Relaxed surfaces of LuGaSr3O6 (R-3c)

Miller indices refer to the conventional cell with roughly a = 9.7 Å, c = 11.1 Å. A slab's termination, or an adsorbate's site, needn't be the most stable one. Unless it was free, the lattice is the bulk crystal's, which may come from another functional.

A (11-20) slab (6 Ga, 6 Lu, 36 O and 18 Sr atoms), relaxed in r2SCAN:
66
Lattice="6.7575 0 0 -0.6254 9.3119 0 0 0 28.7496" pbc="T T F"
Sr 0.93 0.592 7.913
Sr 2.136 4.064 7.913
O 0.191 5.824 7.971
O 2.249 8.143 7.971
Sr 4.599 6.984 8.336
O 2.935 1.806 8.55
O 0.131 2.85 8.55
O 5.412 0.16 8.831
O 4.411 4.496 8.831
Lu 4.912 2.328 9.335
Ga 6.348 4.682 9.426
Ga 2.85 9.286 9.426
Lu 1.22 6.984 9.505
O 1.589 4.874 10.159
O 0.852 9.094 10.159
O 6.007 6.429 10.46
O 3.191 7.539 10.46
Sr 1.533 2.328 10.837
O 3.974 1.122 11.001
O 5.85 3.534 11.001
Sr 3.799 5.258 11.299
Sr 5.399 8.71 11.299
Sr 0.417 5.286 12.57
Sr 2.024 8.682 12.57
O 0.541 1.151 12.791
O 2.525 3.505 12.791
Sr 4.912 2.328 13.018
O 2.661 6.4 13.423
O -0.22 7.568 13.423
O 4.98 4.881 13.718
O 4.218 9.087 13.718
Ga 0 0 14.375
Lu 1.533 2.328 14.397
Ga 3.066 4.656 14.375
Lu 4.599 6.984 14.353
O 1.914 0.225 15.032
O 1.152 4.431 15.032
O 6.352 1.744 15.327
O 3.472 2.912 15.327
Sr 1.22 6.984 15.731
O 3.607 5.807 15.959
O 5.591 8.161 15.959
Sr 4.108 0.63 16.18
Sr 5.715 4.026 16.18
Sr 0.733 0.602 17.451
Sr 2.333 4.054 17.451
O 0.282 5.778 17.749
O 2.158 8.19 17.749
Sr 4.599 6.984 17.913
O 2.941 1.773 18.289
O 0.125 2.883 18.289
O 5.28 0.218 18.591
O 4.543 4.438 18.591
Lu 4.912 2.328 19.245
Ga 3.282 0.026 19.324
Ga -0.216 4.63 19.324
Lu 1.22 6.984 19.414
O 1.721 4.816 19.919
O 0.72 9.152 19.919
O 6.001 6.462 20.2
O 3.197 7.506 20.2
Sr 1.533 2.328 20.414
O 3.883 1.168 20.778
O 5.941 3.488 20.778
Sr 3.996 5.248 20.837
Sr 5.202 8.72 20.837

A (01-11) slab (10 Ga, 10 Lu, 60 O and 30 Sr atoms), relaxed in r2SCAN with the first 44 atoms held:
110
Lattice="9.7752 0 0 -4.8876 13.9993 0 0 0 27.2874" pbc="T T F"
O 3.291 11.181 11.535
Sr 7.988 2.159 11.647
O -0.647 13.372 11.721
O -0.95 8.672 11.766
Lu 0 6.66 11.865
Sr 3.574 6.66 11.865
O -0.95 4.648 11.964
O 4.241 13.947 12.008
Sr -1.787 11.161 12.083
O 3.291 2.139 12.195
Ga 4.888 12.066 12.427
O 1.597 7.995 12.658
O 5.534 10.186 12.845
Sr 1.787 12.972 12.77
O 5.838 5.486 12.89
Sr 1.313 3.474 12.988
Lu 4.888 3.474 12.988
O 5.838 1.462 13.087
O 0.647 10.76 13.132
Sr 6.675 7.975 13.206
O -3.291 12.952 13.319
Ga 0 8.88 13.55
O 3.291 4.808 13.782
Sr 3.1 9.786 13.894
O 8.825 2.299 14.013
O -0.647 7 13.969
Lu 0 0.287 14.112
Sr 3.574 0.287 14.112
O 3.938 12.274 14.211
Sr 7.988 4.788 14.33
O 4.241 7.574 14.256
O -1.597 9.765 14.442
Ga 4.888 5.694 14.674
O 1.597 1.622 14.906
Sr 1.787 6.599 15.018
O 5.534 3.813 15.092
O 0.95 13.112 15.137
Sr -3.574 11.1 15.236
Lu 0 11.1 15.236
O 0.95 9.088 15.335
O 0.647 4.388 15.379
Sr 6.675 1.602 15.454
O 6.484 6.579 15.566
Ga 0 2.507 15.798
O 8.109 1.03 7.956
Sr -3.297 11.807 8.39
Lu 0.053 2.016 8.464
O 1.109 4.073 8.451
Sr 6.297 2.168 8.643
O 5.64 9.325 8.638
O 0.971 0.105 8.694
Sr 1.779 6.335 8.739
O 4.36 5.975 8.988
Ga 4.776 7.729 9.171
O 1.545 11.81 9.23
O 8.188 3.551 9.391
O 4.034 1.087 9.467
Sr -1.838 8.645 9.543
O -1.323 11.172 9.56
Lu -0.067 12.971 9.64
Sr 3.43 13.167 9.572
O -0.545 6.554 9.718
Sr 3.055 3.336 9.881
O 3.206 8.448 9.955
Ga -0.012 4.33 10.113
O 6.462 0.462 10.482
Sr 6.722 5.282 10.511
O 0.635 2.49 10.606
O -4.008 11.806 10.621
Sr 1.376 9.956 10.722
O 5.85 7.788 10.808
Lu 4.825 9.89 10.781
O 5.472 3.236 10.86
Sr 1.764 0.308 10.979
O 1.638 5.307 10.991
Ga 4.894 1.239 11.317
O -1.64 12.383 16.056
O 9.144 0.557 16.188
Sr 3.116 3.396 16.155
O 3.941 9.967 16.205
Sr -1.364 7.897 16.375
Lu 4.898 7.866 16.377
O 4.242 1.215 16.487
O 3.936 5.942 16.472
Sr 3.055 12.474 16.611
O 8.207 3.365 16.653
Ga 0.045 13.346 17.036
O -3.247 9.335 17.091
Sr 1.852 0.217 17.286
O 1.055 6.752 17.302
O 0.667 11.39 17.303
O 0.878 2.591 17.576
Sr 6.291 4.616 17.619
Lu 0.081 4.656 17.562
O 6.496 0.243 17.699
Sr 1.751 9.2 17.658
Ga 4.973 10.082 17.879
O 5.345 11.851 17.986
O -1.537 6.041 18.065
O 3.952 3.62 18.378
O 4.103 8.498 18.432
Sr 8.363 1.571 18.493
Sr -1.523 11.058 18.465
Lu 4.845 1.689 18.626
O -1.06 13.568 18.643
Sr 3.055 5.841 18.835
O -0.377 8.762 18.833
Ga -0.144 6.968 18.946
O 6.55 2.724 19.112
O 0.786 5.532 19.597

A (12-32) slab (8 Ga, 8 Lu, 48 O and 24 Sr atoms), relaxed in r2SCAN:
88
Lattice="9.3329 0 0 -0.4528 11.8749 0 0 0 26.5483" pbc="T T F"
Lu 6.282 6.933 7.828
O 7.117 8.884 7.877
O 8.222 6.16 8.007
Sr 8.845 10.646 8.126
O 4.461 5.949 8.164
Sr 1.28 5.653 8.419
O 0.802 8.489 8.396
O 0.276 3.271 8.712
Sr 4.588 3.668 8.828
O 6.72 2.783 8.967
Ga 8.476 7.797 9.088
Ga 8.303 1.901 9.167
O 7.704 0.124 9.358
O 1.284 0.514 9.43
Sr 2.997 11.588 9.713
O 6.611 7.158 9.921
Sr 6.029 9.745 9.907
O 3.528 9.119 10.019
Sr 7.774 4.748 10.136
Lu 1.499 2.519 10.311
O 2.589 4.548 10.328
O 8.532 9.352 10.416
O 3.706 1.992 10.528
O 0.246 6.744 10.472
Lu 1.378 8.68 10.479
Sr 4.291 6.638 10.66
O 8.754 2.205 11.063
O 5.449 4.317 11.069
Sr 6.168 1.607 11.256
Sr 8.827 11.529 11.54
O 4.682 11.277 11.575
O 1.814 10.537 11.675
Ga 3.673 3.617 11.817
Ga 3.583 9.547 11.979
Sr 7.651 7.689 12.276
O 2.464 7.905 12.29
O 5.36 8.656 12.25
O 1.975 2.935 12.529
Sr 1.296 5.656 12.46
O 8.054 5.012 12.641
O 3.785 5.229 13.041
Sr 3.182 0.64 13.084
O 4.826 2.654 13.229
Lu 5.919 4.586 13.192
O 7.362 0.588 13.32
Lu 5.816 10.532 13.356
Sr 9.006 2.603 13.464
O 7.95 9.888 13.508
O 3.681 10.105 13.907
O 0.88 0.308 14.02
Sr 1.107 9.462 14.089
O 6.375 6.461 14.298
O -0.061 7.213 14.258
Sr 4.084 7.428 14.272
Ga 8.152 5.571 14.57
Ga 8.062 11.501 14.731
O 0.588 4.58 14.873
Sr 2.908 3.588 15.008
O 7.054 3.841 14.973
Sr 6.02 1.636 15.292
O 3.434 1.037 15.485
O 6.287 10.801 15.479
Sr 7.444 8.48 15.888
O 8.482 1.25 16.02
O 3.203 5.765 16.132
Lu 1.024 6.438 16.069
O 2.157 8.374 16.077
Lu 1.356 0.723 16.237
O -0.187 10.57 16.22
Sr 3.961 10.369 16.412
O 8.207 5.998 16.529
Sr 5.706 5.372 16.641
O 5.124 7.959 16.627
Sr 8.738 3.53 16.836
O 1.571 2.729 17.119
O 4.484 3.118 17.19
Ga 3.884 1.342 17.381
Ga 3.259 7.321 17.46
O 5.468 0.459 17.582
Sr 7.147 11.449 17.72
O 2.127 11.847 17.836
Sr 1.123 9.465 18.129
O 1.601 6.628 18.153
Sr 2.89 4.472 18.422
O 7.274 9.169 18.384
O 3.513 8.958 18.542
O 4.618 6.233 18.672
Lu 5.453 8.184 18.72

A (21-31) slab (8 Ga, 8 Lu, 48 O and 24 Sr atoms), relaxed in r2SCAN with the first 38 atoms held:
88
Lattice="6.7575 0 0 -0.9381 14.7983 0 0 0 29.1789" pbc="T T F"
O 4.353 10.387 12.124
O 5.594 3.961 12.252
O 2.043 11.923 12.34
Sr 1.388 14.35 12.302
O 5.735 6.901 12.595
Ga 2.441 9.955 12.658
O 5.904 13.01 12.72
Sr 3.493 5.561 13.014
O 2.838 7.988 12.976
O 0.226 1.151 13.064
O 0.528 9.524 13.192
Lu 3.974 12.153 13.427
O 3.594 14.346 13.509
Sr 4.599 2.183 13.725
O 2.215 3.402 13.851
Sr 5.08 8.775 14.138
Ga 5.507 14.35 14.196
Sr 0.114 5.127 14.253
O 2.979 10.5 14.54
Sr 0.595 11.719 14.666
O 0.662 14.354 14.882
Lu 1.22 1.749 14.965
O 4.666 4.378 15.199
O 4.968 12.751 15.328
O 2.356 5.914 15.415
Sr 1.701 8.341 15.378
O 6.047 0.892 15.671
Ga 2.753 3.946 15.733
O 6.217 7.001 15.796
O 3.151 1.979 16.051
O -0.4 9.941 16.139
Sr 2.867 14.35 16.089
O 0.841 3.515 16.268
Lu 4.286 6.144 16.502
O 3.907 8.337 16.584
Sr 3.974 10.972 16.801
O 1.59 12.191 16.927
Sr 5.393 2.766 17.214
O 2.151 0.698 7.768
Sr 0.352 2.302 8.266
O 4.948 1.671 8.983
Lu 0.418 13.922 8.968
Ga 3.121 1.4 9.205
O 2.539 3.249 9.251
Sr 1.793 5.531 9.401
O 5.573 12.608 9.598
O -0.253 4.2 9.68
O -0.142 7.184 10.047
O 2.159 13.563 9.951
Sr 3.32 11.564 10.055
O 0.892 0.737 10.164
Lu 4.541 3.452 10.306
O 4.072 5.626 10.493
O 2.029 9.444 10.743
Sr 4.332 8.053 10.832
Sr 4.607 14.776 11.032
Ga 6.092 5.582 11.101
O 3.557 1.668 11.278
Sr -0.103 11.209 11.31
Sr 1.193 2.872 11.634
O 1.277 5.58 11.777
Lu 0.912 7.793 11.846
Ga 5.894 8.34 17.355
Sr -0.48 13.916 17.354
O 3.216 4.588 17.659
Sr 0.78 5.644 17.801
O 1.033 8.268 17.93
Lu 0.62 10.584 18.148
O 4.078 13.162 18.224
Sr 2.103 2.284 18.382
O 5.174 6.693 18.423
O 1.762 14.685 18.439
O 6.634 1.033 18.665
O 5.386 9.73 18.705
Ga 2.14 12.826 18.858
Sr 3.295 8.455 18.952
O 2.597 10.725 19.042
O 4.285 2.334 19.312
O -0.147 3.925 19.359
O 0.176 12.363 19.357
Lu 4.735 0.296 19.628
Sr 4.404 4.56 19.83
Sr 4.634 11.74 20.102
Ga -0.062 2.234 20.266
O 2.783 13.335 20.613
O 1.692 2.138 20.748
Sr 0.593 14.591 20.89
O 5.956 0.837 21.28
